Relaxed structures: R-3m Ba3Nb2O8(0001) on Pnnm InS(101)

2 cells of Ba3Nb2O8(0001) on 1 of InS(101), with [1-210] along [10-1]; the film is strained by +2.9% and −0.4% in the plane and −0.7% along its normal. The learned potential PET-MAD placed the film on the substrate, for up to three pairs of terminations. DFT then relaxed up to 6 Å on each side of the interface, with the rest of the substrate held and the rest of the film rigid, and the same atoms of each slab alone.

The interface (18 Ba, 32 In, 12 Nb, 48 O and 32 S atoms), relaxed in r2SCAN+rVV10:
142
Lattice="5.9813 0 0 0 10.6999 0 0 0 56" pbc="T T F"
S 3.587 1.556 6.55
S 0.596 3.794 6.507
S 0.738 7.026 6.619
S 3.728 9.033 6.622
In 3.274 6.56 6.756
In 0.283 9.495 6.75
In 1.133 1.46 6.919
In 4.133 3.897 6.915
In 0.435 6.563 9.148
In 3.429 9.486 9.155
S 0.762 1.569 9.515
S 3.756 3.79 9.515
S 3.869 7.008 9.523
S 0.878 9.044 9.521
In 4.206 1.359 9.806
In 1.222 3.999 9.817
In 3.679 6.625 12.081
In 0.689 9.425 12.081
S 4.036 1.636 12.395
S 1.046 3.714 12.395
S 1.173 6.986 12.507
S 4.163 9.064 12.507
In 1.529 1.275 12.821
In 4.52 4.075 12.821
In 1.065 6.625 15.047
In 4.056 9.425 15.047
S 1.422 1.636 15.362
S 4.413 3.714 15.362
S 4.54 6.986 15.474
S 1.549 9.064 15.474
In 4.896 1.275 15.788
In 1.906 4.075 15.788
In 4.432 6.625 18.014
In 1.442 9.425 18.014
S 4.789 1.636 18.329
S 1.798 3.714 18.329
S 1.925 6.986 18.441
S 4.916 9.064 18.441
In 2.282 1.275 18.755
In 5.273 4.075 18.755
In 1.818 6.625 20.981
In 4.809 9.425 20.981
S 2.175 1.636 21.296
S 5.165 3.714 21.296
S 5.292 6.986 21.407
S 2.301 9.064 21.407
In 5.649 1.275 21.722
In 2.658 4.075 21.722
In 5.149 6.664 23.958
In 2.225 9.424 23.988
S 5.458 1.629 24.257
S 2.485 3.732 24.287
S 2.615 6.937 24.264
S 5.652 9.11 24.273
In 5.931 4.073 24.508
In 2.931 1.31 24.778
In 2.321 6.709 26.801
In 5.437 9.379 26.759
S 2.887 9.111 27.047
S 5.697 3.664 27.059
S 5.864 7.001 27.349
S 2.732 1.712 27.403
In 3.308 4.173 27.636
In 0.188 1.264 27.712
O 0.029 1.892 29.798
Ba 0.486 4.801 29.798
O 3.534 4.407 29.996
Ba 3.751 9.385 29.982
O 2.124 6.965 30.553
O 0.426 9.751 30.65
O 5.046 6.845 30.868
O 2.653 0.931 31.03
Nb 0.83 0.775 31.107
Nb 3.496 5.918 31.144
O 0.388 4.171 32.312
O 3.488 9.167 32.423
Ba 0.703 7.902 32.625
Ba 3.822 2.589 32.669
O 0.201 1.033 32.838
O 3.229 5.457 32.915
Nb 0.635 4.249 34.143
Nb 3.618 9.58 34.192
O 3.62 0.661 34.778
O 2.131 3.354 34.783
O 5.105 3.36 34.785
O 0.629 6.011 34.778
O 2.114 8.71 34.785
O 5.121 8.704 34.783
Ba 0.63 0.678 35.487
Ba 3.621 6.027 35.487
Ba 3.62 2.447 36.853
Ba 0.63 7.797 36.853
O 0.629 2.461 37.565
O 2.131 5.12 37.552
O 5.106 5.112 37.551
O 3.62 7.811 37.565
O 2.116 10.462 37.551
O 5.122 10.47 37.552
Nb 0.63 4.225 38.164
Nb 3.621 9.575 38.164
O 3.615 2.437 39.405
O 0.625 7.787 39.405
Ba 0.629 0.67 39.702
Ba 3.62 6.02 39.702
O 0.629 4.263 40
O 3.62 9.613 40
Nb 3.619 2.465 41.242
Nb 0.628 7.815 41.242
O 5.121 1.571 41.85
O 3.62 4.228 41.845
O 2.131 6.921 41.85
O 0.629 9.578 41.845
O 2.114 1.577 41.852
O 5.105 6.927 41.852
Ba 0.63 4.244 42.554
Ba 3.621 9.594 42.554
Ba 0.63 0.664 43.92
Ba 3.62 6.013 43.92
O 3.62 0.678 44.632
O 2.116 3.329 44.618
O 5.122 3.337 44.619
O 0.629 6.028 44.632
O 2.131 8.687 44.619
O 5.106 8.678 44.618
Nb 3.618 2.445 45.219
Nb 0.627 7.795 45.219
O 0.821 0.766 46.443
O 3.812 6.116 46.443
Ba 0.56 4.143 46.854
Ba 3.551 9.493 46.854
O 3.683 2.604 47.055
O 0.692 7.954 47.055
Nb 0.641 0.664 48.276
Nb 3.632 6.014 48.276
O 4.894 0.216 48.753
O 1.903 5.566 48.753
O 4.82 4.762 48.935
O 1.829 10.112 48.935
O 1.027 2.341 48.962
O 4.017 7.691 48.962
Ba 3.646 2.453 49.473
Ba 0.656 7.803 49.473

The strained slab of R-3m Ba3Nb2O8(0001) alone (18 Ba, 12 Nb and 48 O atoms), relaxed in r2SCAN+rVV10:
78
Lattice="5.9813 0 0 0 10.6999 0 0 0 33.6" pbc="T T F"
Ba 0.581 4.302 7.042
Ba 3.596 9.515 7.054
O 5.513 1.927 7.395
O 2.362 7.173 7.434
O 3.208 4.301 7.611
O 0.206 9.683 7.603
O 2.394 1.032 7.818
O 5.27 6.505 7.778
Nb 0.62 0.683 8.213
Nb 3.546 6.01 8.238
O 0.393 4.136 9.452
O 3.426 9.391 9.459
Ba 3.789 2.452 9.659
Ba 0.74 7.803 9.676
O 0.228 0.768 10.02
O 3.194 6.068 10.048
Nb 0.584 4.229 11.284
Nb 3.575 9.573 11.286
O 3.574 0.645 11.875
O 2.084 3.338 11.88
O 5.058 3.344 11.883
O 0.583 5.995 11.875
O 2.068 8.694 11.883
O 5.075 8.688 11.88
Ba 0.584 0.661 12.584
Ba 3.574 6.011 12.584
Ba 3.574 2.43 13.95
Ba 0.583 7.78 13.95
O 2.085 5.103 14.649
O 5.06 5.095 14.648
O 2.069 10.445 14.648
O 5.075 10.453 14.649
O 0.582 2.444 14.662
O 3.573 7.794 14.662
Nb 0.584 4.208 15.261
Nb 3.574 9.558 15.261
O 3.569 2.42 16.503
O 0.578 7.77 16.503
Ba 0.582 0.653 16.799
Ba 3.573 6.003 16.799
O 0.583 4.246 17.097
O 3.573 9.596 17.097
Nb 3.572 2.449 18.339
Nb 0.582 7.799 18.339
O 2.068 1.56 18.95
O 5.075 1.554 18.947
O 3.574 4.212 18.942
O 2.084 6.904 18.947
O 5.058 6.91 18.95
O 0.583 9.561 18.942
Ba 0.584 4.228 19.651
Ba 3.574 9.578 19.651
Ba 0.583 0.647 21.017
Ba 3.574 5.997 21.017
O 3.573 0.661 21.729
O 2.069 3.312 21.715
O 5.075 3.32 21.716
O 0.582 6.011 21.729
O 2.085 8.67 21.716
O 5.06 8.662 21.715
Nb 3.571 2.428 22.316
Nb 0.581 7.778 22.316
O 0.774 0.749 23.541
O 3.765 6.099 23.541
Ba 0.514 4.126 23.951
Ba 3.505 9.476 23.951
O 3.636 2.587 24.152
O 0.646 7.937 24.152
Nb 0.595 0.647 25.373
Nb 3.586 5.997 25.373
O 4.847 0.199 25.85
O 1.856 5.549 25.85
O 4.774 4.745 26.032
O 1.783 10.095 26.032
O 0.98 2.325 26.06
O 3.971 7.674 26.06
Ba 3.6 2.436 26.57
Ba 0.609 7.786 26.57
